Relaxed structures: amorphous Ge45Se42Te13

A learned potential made each cell by melting and quenching, and DFT then relaxed it at 0 K.

A cell of the glass, with its volume free (Ge45Se42Te13), relaxed in r2SCAN+rVV10:
100
Lattice="14.1345 0 0 0 14.1345 0 0 0 14.1345" pbc="T T T"
Se 9.666 12.158 0.017
Ge 3.555 1.069 0.097
Se 0.099 3.704 0.246
Se 12.637 0.39 0.307
Se 4.779 13.091 0.332
Se 9.84 5.618 0.394
Se 6.44 6.232 0.38
Ge 8.928 9.931 0.448
Se 1.074 8.505 0.482
Se 6.939 2.426 0.6
Ge 11.886 6.842 0.66
Ge 2.635 10.444 0.709
Ge 2.619 6.658 1.111
Ge 4.632 3.063 1.19
Ge 11.545 2.478 1.251
Ge 10.92 8.906 1.603
Se 6.897 10.166 1.763
Se 12.653 10.513 1.818
Se 1.939 0.634 1.869
Ge 0.869 5.122 2.026
Ge 6.3 7.88 2.049
Ge 3.58 13.106 2.422
Ge 8.07 3.217 2.532
Se 9.527 1.109 2.842
Ge 9.84 5.051 2.766
Se 13.117 6.376 2.774
Se 2.518 11.102 3.047
Te 3.94 7.678 3.12
Ge 4.717 1.865 3.465
Se 12.984 2.288 3.542
Ge 11.832 12.146 3.556
Te 8.025 7.019 3.854
Ge 10.028 8.857 3.888
Se 9.556 11.218 4.012
Se 5.207 13.705 4.022
Te 1.719 4.443 4.466
Te 6.554 3.355 4.596
Ge 10.954 1.72 4.653
Se 1.254 0.088 4.984
Ge 2.73 2.028 5.016
Ge 13.04 4.329 5.075
Se 1.13 7.807 5.391
Se 13.32 11.293 5.559
Se 11.204 8.088 5.756
Se 10.237 3.544 5.963
Se 11.494 0.023 6.325
Te 6.449 9.513 6.341
Se 4.474 5.804 6.353
Ge 3.469 8.102 6.58
Ge 13.855 0.564 6.718
Ge 0.78 9.827 6.875
Ge 8.962 10.699 6.931
Ge 11.635 10.182 7.039
Se 13.728 2.905 7.216
Te 8.091 5.863 7.236
Se 3.738 12.246 7.242
Ge 0.648 6.411 7.424
Se 5.589 1.92 7.479
Ge 3.222 2.008 7.485
Se 7.923 12.828 7.741
Ge 5.929 11.574 7.942
Ge 11.304 2.435 8.019
Te 13.154 8.341 8.533
Ge 3.967 5.437 8.622
Ge 2.715 13.974 8.589
Ge 6.953 7.931 8.699
Se 0.358 13.491 8.682
Se 2.579 7.371 8.935
Se 2.463 3.613 9.063
Se 9.189 9.123 9.148
Ge 8.807 4.644 9.332
Se 8.5 2.284 9.45
Se 11.197 4.99 9.456
Ge 6.123 2.353 9.75
Te 1.333 10.339 10.261
Te 5.781 10.554 10.316
Ge 5.504 4.674 10.459
Te 11.492 12.953 10.758
Se 13.412 2.317 10.931
Ge 8.357 10.548 10.928
Ge 3.376 13.777 10.972
Te 5.915 0.218 11.227
Te 7.688 5.747 11.359
Ge 11.847 3.988 11.584
Se 0.676 6.357 11.608
Ge 8.979 12.894 11.785
Se 3.944 8.139 11.973
Ge 2.861 11.554 11.999
Ge 0.362 8.705 12.134
Ge 11.965 0.913 12.229
Se 2.165 1.227 12.263
Se 4.027 4.353 12.31
Te 11.912 9.056 12.266
Se 10.226 2.553 12.638
Se 8.351 8.807 12.608
Ge 13.172 5.504 13.094
Ge 4.691 10.232 13.225
Ge 4.309 6.405 13.457
Ge 12.235 11.602 13.507
Se 1.167 11.993 13.696

A cell of the glass, with its volume free (Ge45Se42Te13), relaxed in r2SCAN+rVV10:
100
Lattice="14.0216 0 0 0 14.0216 0 0 0 14.0216" pbc="T T T"
Ge 5.887 0.263 0.323
Se 12.527 4.669 0.423
Se 12.872 8.446 0.377
Se 2.207 6.051 0.573
Ge 2.657 3.66 0.816
Se 3.833 9.292 0.853
Se 12.571 11.949 0.948
Ge 11.423 6.713 0.965
Se 8.867 10.499 1.244
Ge 0.616 2.27 1.445
Ge 11.121 2.997 1.386
Ge 4.513 6.879 1.37
Ge 10.793 13.668 1.398
Te 8.653 3.73 1.658
Se 4.637 12.702 1.702
Ge 2.289 12.994 1.745
Se 7.742 0.328 2.067
Se 4.588 3.619 2.246
Ge 11.191 10.582 2.337
Ge 1.248 6.964 2.803
Ge 1.529 10.724 2.758
Ge 8.11 12.2 2.956
Se 1.949 0.988 3.18
Se 11.905 1.826 3.295
Se 11.337 6.514 3.313
Te 7.648 7.955 3.389
Se 3.616 7.159 3.745
Te 0.918 4.381 3.853
Se 10.256 12.207 3.982
Ge 11.68 8.774 4.094
Ge 3.655 4.632 4.319
Te 13.6 11.857 4.295
Se 6.601 11.521 4.651
Ge 0.064 0.518 4.763
Se 3.121 10.759 4.806
Ge 9.756 1.609 4.954
Se 7.082 4.265 5.056
Ge 9.412 8.982 5.106
Ge 3.835 13.175 5.398
Ge 7.243 6.594 5.505
Te 13.712 8.18 5.699
Ge 13.371 4.891 6.165
Ge 8.267 10.833 6.297
Ge 1.216 11.322 6.396
Se 11.281 0.026 6.486
Se 7.427 0.529 6.639
Se 10.162 3.456 6.64
Se 1.635 13.826 6.568
Te 3.867 2.59 6.709
Se 9.35 7.143 6.714
Se 5.351 7.356 6.693
Ge 6.263 3.535 7.217
Ge 9.132 13.007 7.185
Se 13.885 2.57 7.34
Se 1.251 5.97 7.376
Ge 11.585 2.038 7.912
Se 4.493 12.51 7.892
Se 11.196 10.228 8.135
Ge 13.906 9.559 8.246
Ge 5.745 5.668 8.266
Se 7.234 10.023 8.256
Ge 8.023 2.148 8.443
Ge 4.142 0.804 8.653
Te 2.909 9.046 8.697
Se 11.74 5.728 8.909
Ge 13.759 7.043 8.978
Ge 9.147 8.58 8.996
Ge 2.398 11.679 9.219
Ge 1.336 3.305 9.319
Se 7.739 6.024 9.597
Se 9.124 13.16 9.581
Se 2.145 0.856 10.022
Se 4.141 5.649 10.011
Ge 10.963 11.695 9.99
Se 12.788 13.22 10.214
Ge 11.554 1.289 10.316
Te 6.063 1.201 10.381
Ge 6.385 12.348 10.528
Ge 2.146 8.637 11.159
Te 13.48 2.849 11.274
Ge 11.948 5.221 11.348
Ge 6.063 6.322 11.26
Te 0.773 6.412 11.387
Se 9.691 3.914 11.54
Te 3.823 11.808 11.711
Se 6.287 8.608 11.839
Te 0.372 10.411 11.803
Ge 12.565 8.379 11.935
Se 10.265 10.422 11.887
Ge 9.643 1.424 12.047
Ge 3.477 1.045 12.293
Se 3.229 3.464 12.524
Ge 4.09 9.308 12.56
Se 6.291 4.745 13.014
Se 6.986 12.266 13.002
Ge 8.609 4.99 13.434
Ge 9.432 12.289 13.442
Se 9.469 7.181 13.642
Te 1.177 0.14 13.66
Se 11.564 1.326 13.696

A cell of the glass, with its volume free (Ge45Se42Te13), relaxed in r2SCAN+rVV10:
100
Lattice="14.2901 0 0 0 14.2901 0 0 0 14.2901" pbc="T T T"
Ge 3.794 12.328 0.049
Se 11.174 0.754 0.116
Te 11.878 10.972 0.103
Ge 3.27 6.353 0.189
Te 13.826 5.674 0.401
Ge 6.946 10.799 0.422
Se 3.52 0.349 0.684
Se 8.447 3.957 0.937
Se 5.655 5.997 0.928
Se 7.357 0.454 1.037
Ge 8.413 12.643 1.244
Se 0.146 1.508 1.527
Te 8.19 8.748 1.807
Se 5.058 11.429 1.884
Se 0.541 9.36 2.124
Ge 11.597 6.278 2.257
Se 11.54 3.679 2.354
Ge 0.495 7.032 2.372
Ge 5.356 0.178 2.544
Ge 11.749 11.457 2.641
Ge 14.092 3.843 2.728
Se 2.747 6.229 2.727
Se 4.982 2.826 2.806
Ge 7.09 3.825 2.855
Ge 12.653 0.77 3.113
Se 13.844 12.663 3.079
Ge 3.595 8.627 3.221
Se 9.931 12.967 3.239
Ge 6.191 8.022 3.404
Te 2.49 1.017 4.02
Se 8.514 2.254 4.1
Se 13.336 6.416 4.131
Ge 7.245 5.899 4.226
Se 11.521 9.725 4.17
Ge 10.358 3.794 4.471
Se 9.637 6.09 4.6
Te 14.065 2.076 5.207
Se 3.657 11.73 5.275
Te 6.939 9.623 5.39
Ge 10.104 11.402 5.418
Ge 14.081 12.33 5.504
Se 3.263 7.862 5.643
Se 6.146 0.175 5.721
Ge 2.024 13.416 5.73
Ge 4.245 1.988 5.897
Se 0.206 10.03 5.976
Ge 7.34 2.313 6.411
Ge 11.671 2.776 6.355
Se 6.351 5.551 6.438
Ge 2.552 9.94 6.437
Te 11.939 13.199 6.549
Ge 6.392 7.851 7.157
Se 1.761 4.403 7.444
Te 9.663 1.388 7.604
Se 11.359 4.858 7.626
Ge 5.164 13.231 7.744
Te 2.81 0.422 7.836
Se 11.423 9.749 7.907
Se 14.213 7.256 7.999
Se 8.306 11.862 8.084
Se 8.452 7.779 8.573
Se 13.498 1.66 8.691
Ge 4.418 7.964 8.687
Se 3.104 9.94 8.761
Ge 3.099 5.8 8.942
Ge 9.416 3.774 9.03
Ge 9.385 10.011 9.087
Ge 13.171 5.45 9.174
Ge 0.58 3.572 9.377
Ge 12.82 8.576 9.426
Te 6.356 0.752 9.643
Se 4.567 4.147 9.82
Ge 7.123 6.291 10.233
Ge 7.51 12.65 10.313
Se 11.794 6.763 10.65
Ge 12.219 1.48 10.685
Se 12.038 13.407 10.683
Se 5.375 7.991 10.861
Se 13.979 10.039 10.865
Se 10.457 2.99 11.106
Se 2.316 0.019 11.23
Te 1.715 6.229 11.17
Ge 1.608 2.283 11.37
Se 9.734 10.331 11.405
Ge 9.782 12.806 11.469
Ge 4.675 0.288 11.716
Ge 4.133 5.263 12.046
Te 5.229 12.034 12.15
Se 13.683 2.364 12.443
Ge 14.176 8.175 12.434
Te 8.575 6.462 12.538
Se 2.906 3.241 13.156
Ge 6.767 4.525 13.481
Ge 5.022 1.891 13.664
Ge 13.512 0.18 13.859
Ge 6.702 7.95 13.902
Ge 10.209 12.945 13.908
Ge 1.403 9.462 14.117
Se 1.486 11.865 14.147
Se 3.689 8.77 14.234

A cell of the glass, with its volume free (Ge45Se42Te13), relaxed in r2SCAN+rVV10:
100
Lattice="14.1623 0 0 0 14.1623 0 0 0 14.1623" pbc="T T T"
Ge 9.678 11.179 0.081
Te 5.664 13.471 0.251
Ge 1.204 8.856 0.432
Te 3.935 9.503 0.517
Se 11.745 9.998 0.461
Te 7.864 7.69 0.99
Te 8.453 1.056 1.228
Ge 14.077 2.156 1.176
Se 1.973 0.636 1.359
Se 5.464 3.723 1.486
Ge 6.652 10.124 1.584
Se 11.729 13.716 1.745
Te 0.929 11.169 2.006
Ge 11.98 5.832 2.217
Ge 12.484 11.526 2.177
Se 8.923 11.276 2.334
Te 10.902 3.465 2.609
Se 0.132 5.888 2.612
Se 3.323 6.685 2.593
Ge 7.171 2.61 2.843
Ge 5.678 5.908 2.855
Ge 9.607 13.637 3.173
Ge 8.834 6.84 3.25
Se 11.084 7.496 3.645
Ge 5.951 13.294 3.61
Ge 8.714 4.379 3.716
Se 2.053 3.123 4.137
Ge 6.23 9.448 4.166
Ge 12.896 1.906 4.305
Se 0.456 13.832 4.344
Se 11.922 10.979 4.448
Se 3.747 12.733 4.412
Se 6.094 1.518 4.657
Ge 0.609 4.878 4.763
Ge 3.491 6.911 4.922
Se 7.952 7.95 5.197
Se 5.031 5.083 5.269
Te 7.34 11.607 5.358
Ge 12.78 12.959 5.532
Ge 2.016 1.179 5.745
Se 4.435 8.933 5.753
Se 11.334 0.644 5.86
Se 12.967 4.031 6.079
Se 1.503 6.624 6.152
Te 8.818 4.463 6.32
Ge 3.351 11.706 6.656
Ge 6.72 6.253 6.751
Ge 7.68 1.863 7.036
Ge 0.313 2.322 7.295
Se 9.994 10.931 7.497
Ge 5.799 11.543 7.522
Se 13.814 12.032 7.467
Se 5.533 2.923 7.885
Ge 10.434 7.228 8.305
Se 2.917 13.626 8.276
Ge 12.134 10.721 8.467
Se 6.777 13.533 8.495
Se 1.847 3.634 8.609
Se 12.794 8.356 8.56
Te 2.356 9.605 8.815
Se 6.646 9.633 8.815
Se 13.21 1.414 9.122
Ge 4.864 0.658 9.463
Se 8.973 1.932 9.545
Ge 8.762 10.497 9.555
Te 11.662 5.218 9.738
Se 4.252 6.026 9.677
Ge 5.87 4.325 9.796
Se 7.816 5.647 10.011
Ge 2.065 12.023 10.082
Ge 0.695 2.613 10.447
Ge 9.52 4.041 10.532
Se 9.62 8.349 10.485
Se 12.111 11.145 10.778
Ge 12.069 8.722 10.954
Te 0.84 6.53 11.134
Ge 2.473 8.669 11.255
Se 4.287 11.545 11.333
Ge 8.078 12.069 11.455
Se 2.2 0.876 11.62
Ge 3.009 4.84 11.563
Ge 5.975 13.557 11.694
Ge 7.886 1.559 11.805
Se 5.657 3 11.797
Ge 0.12 13.655 12.009
Ge 4.797 8.301 12.31
Ge 13.606 3.713 12.386
Se 0.996 10.142 12.482
Se 9.386 3.29 12.788
Te 9.99 13.306 12.802
Se 7.962 10.124 12.965
Ge 13.367 7.727 13.068
Se 12.947 1.389 13.182
Se 4.141 6.108 13.442
Ge 6.464 4.936 13.479
Ge 3.705 11.938 13.647
Ge 3.097 2.049 13.713
Te 11.488 5.926 13.809
Se 1.299 3.882 14.067
Ge 1.422 12.873 14.111

A cell of the glass, with its volume free (Ge45Se42Te13), relaxed in r2SCAN+rVV10:
100
Lattice="14.1417 0 0 0 14.1417 0 0 0 14.1417" pbc="T T T"
Se 10.809 5.967 0.413
Ge 4.225 0.307 0.496
Se 0.453 5.309 0.918
Se 13.808 9.199 0.949
Ge 11.685 0.924 1.544
Te 9.064 1.097 1.481
Se 3.623 10.338 1.499
Se 1.998 13.614 1.573
Se 9.837 9.589 1.65
Ge 6.637 7.526 2.046
Se 12.191 12.838 2.142
Te 4.396 2.543 2.15
Ge 10.219 7.34 2.249
Ge 8.795 3.811 2.356
Ge 1.522 9.656 2.388
Se 5.829 12.773 2.462
Ge 1.683 1.907 2.552
Se 4.862 5.884 2.623
Ge 0.138 6.271 3.054
Se 12.385 2.298 3.391
Se 8.384 6.427 3.484
Se 1.97 7.708 3.654
Ge 2.547 12.93 3.786
Ge 7.002 2.8 3.885
Ge 6.619 0.3 4.012
Ge 9.042 14.123 3.977
Te 12.085 7.253 4.094
Ge 5.773 9.45 4.148
Se 0.763 11.268 4.087
Ge 10.522 3.75 4.252
Ge 11.322 13.103 4.442
Ge 4.704 11.844 4.465
Te 0.764 4.231 4.594
Ge 4.712 5.717 4.945
Se 11.329 10.745 4.967
Te 2.156 0.997 5.105
Se 7.873 10.288 5.161
Ge 13.195 0.605 5.382
Se 9.073 1.996 5.392
Se 5.928 3.847 5.784
Ge 2.338 10.013 5.847
Ge 2.469 5.542 6.068
Te 5.539 13.711 6.249
Ge 12.39 4.532 6.258
Te 5.354 7.862 6.358
Ge 8.15 8.105 6.569
Se 0.083 9.069 6.668
Se 12.791 2.21 7.277
Ge 11.119 11.278 7.275
Ge 7.057 11.416 7.365
Se 9.877 4.818 7.516
Ge 1.012 7.011 7.474
Se 2.897 3.86 7.709
Se 2.536 11.635 7.691
Se 9.245 12.672 7.683
Se 13.06 12.562 7.843
Se 13.443 5.656 8.275
Ge 10.437 2.403 8.478
Se 11.095 9.234 8.515
Ge 7.37 4.873 8.625
Ge 0.456 10.789 8.554
Te 7.224 8.942 9.061
Se 7.301 2.368 9.153
Se 2.407 7.526 9.324
Ge 2.797 5.2 9.672
Ge 10.69 5.756 9.751
Se 3.81 1.387 9.964
Ge 9.394 9.933 10.127
Se 6.884 12.975 10.253
Se 0.233 0.701 10.496
Se 11.436 3.49 10.585
Ge 5.6 2.763 10.747
Te 10.741 0.155 10.848
Te 5.102 5.355 10.79
Se 8.394 5.479 10.87
Ge 0.488 9.647 10.992
Ge 9.032 12.305 11.004
Se 1.199 4.345 11.182
Ge 1.967 2.079 11.292
Te 13.079 7.033 11.668
Te 12.348 10.923 11.728
Ge 9.08 3.21 11.812
Se 9.419 8.436 12.042
Se 5.272 10.042 12.116
Se 1.886 11.725 12.236
Ge 13 0.024 12.385
Ge 5.83 12.491 12.491
Se 6.201 2.349 12.999
Se 2.757 7.683 13.088
Ge 11.572 8.729 13.236
Ge 3.244 10.02 13.276
Se 2.445 2.043 13.6
Te 8.407 12.086 13.565
Ge 0.499 7.32 13.75
Ge 13.875 12.062 13.667
Se 12.76 1.964 13.872
Ge 4.307 3.89 13.854
Se 6.942 6.273 14.028
Ge 8.754 4.682 14.13
Ge 7.961 9.367 14.061

A cell of the glass, with its volume free (Ge45Se42Te13), relaxed in r2SCAN+rVV10:
100
Lattice="14.1354 0 0 0 14.1354 0 0 0 14.1354" pbc="T T T"
Te 10.585 7.418 0.003
Ge 7.683 7.754 0.057
Se 4.114 13.948 0.093
Se 1.519 4.784 0.373
Ge 2.941 2.22 0.458
Te 7.591 10.414 0.573
Se 0.899 12.297 0.555
Te 3.084 8.599 0.826
Te 11.503 10.569 0.949
Ge 13.801 1.033 1.088
Ge 10.737 2.368 1.089
Ge 2.765 13.034 1.807
Se 13.823 7.664 1.949
Ge 10.238 12.984 1.858
Se 12.701 3.312 1.968
Ge 1.917 6.546 2.21
Se 7.464 7.424 2.518
Ge 13.609 10.607 2.643
Se 6.024 1.83 2.726
Se 9.423 1.544 2.842
Ge 6.842 4.266 2.924
Se 4.161 11.487 2.913
Ge 9.89 9.647 3.129
Ge 5.137 7.686 3.221
Te 12.633 13.308 3.304
Se 10.572 6.198 3.437
Te 2.039 0.79 3.598
Se 8.922 11.85 3.896
Se 4.711 5.169 3.99
Ge 12.627 7.243 3.95
Ge 11.57 1.872 4.153
Ge 4.511 1.523 4.437
Ge 10.543 4.279 4.931
Te 12.179 9.604 4.948
Ge 3.329 11.06 5.134
Se 2.217 8.943 5.186
Se 8.105 4.278 5.251
Ge 10.904 12.361 5.285
Ge 6.013 8.62 5.523
Se 13.933 5.996 5.561
Ge 4.543 3.544 5.819
Te 8.673 8.478 5.961
Ge 2.612 13.479 6.141
Se 10.108 0.491 6.169
Se 5.515 10.914 6.153
Se 4.955 14.118 6.217
Se 13.434 2.284 6.442
Se 2.339 3.885 6.666
Ge 2.849 7.026 6.7
Ge 1.523 1.613 7.124
Ge 8.237 6.009 7.196
Se 13.527 12.762 7.168
Ge 12.104 0.566 7.418
Se 10.647 4.979 7.397
Ge 8.234 10.859 7.444
Se 5.237 7.291 7.462
Ge 12.755 6.118 7.623
Te 6.089 3.467 7.946
Ge 0.702 9.666 8.252
Se 10.58 11.147 8.323
Se 2.681 12.158 8.538
Se 12.511 8.333 8.582
Se 13.979 4.695 9.042
Se 2.169 7.799 8.973
Ge 4.493 9.234 9.029
Ge 0.625 13.276 9.151
Se 7.613 13.56 9.17
Ge 4.692 1.783 9.417
Se 1.161 1.393 9.516
Se 7.401 9.752 9.521
Ge 9.897 12.983 9.591
Se 11.366 0.787 9.663
Ge 6.433 11.831 10.449
Te 3.081 4.264 10.595
Te 8.999 6.087 10.705
Ge 0.828 10.322 10.753
Ge 3.856 12.735 10.806
Ge 6.138 5.419 10.95
Ge 12.265 7.865 11.026
Se 13.766 12.432 11.115
Ge 13.454 5.674 11.159
Se 6.143 2.13 11.413
Te 5.404 8.096 11.359
Ge 9.904 8.542 11.679
Se 3.009 10.619 11.776
Se 10.077 12.306 11.892
Se 12.251 3.926 12.27
Ge 1.61 5.696 12.314
Ge 9.404 0.738 12.371
Se 13.943 8.938 12.398
Ge 4.3 3.09 12.621
Ge 7.731 11.993 12.651
Ge 1.954 13.534 12.695
Ge 10.288 5.144 12.816
Se 0.996 1.718 13.047
Ge 3.587 7.105 12.955
Te 5.487 5.272 13.673
Se 11.585 0.568 13.911
Se 7.718 14.042 13.913
Se 9.003 3.499 14.011
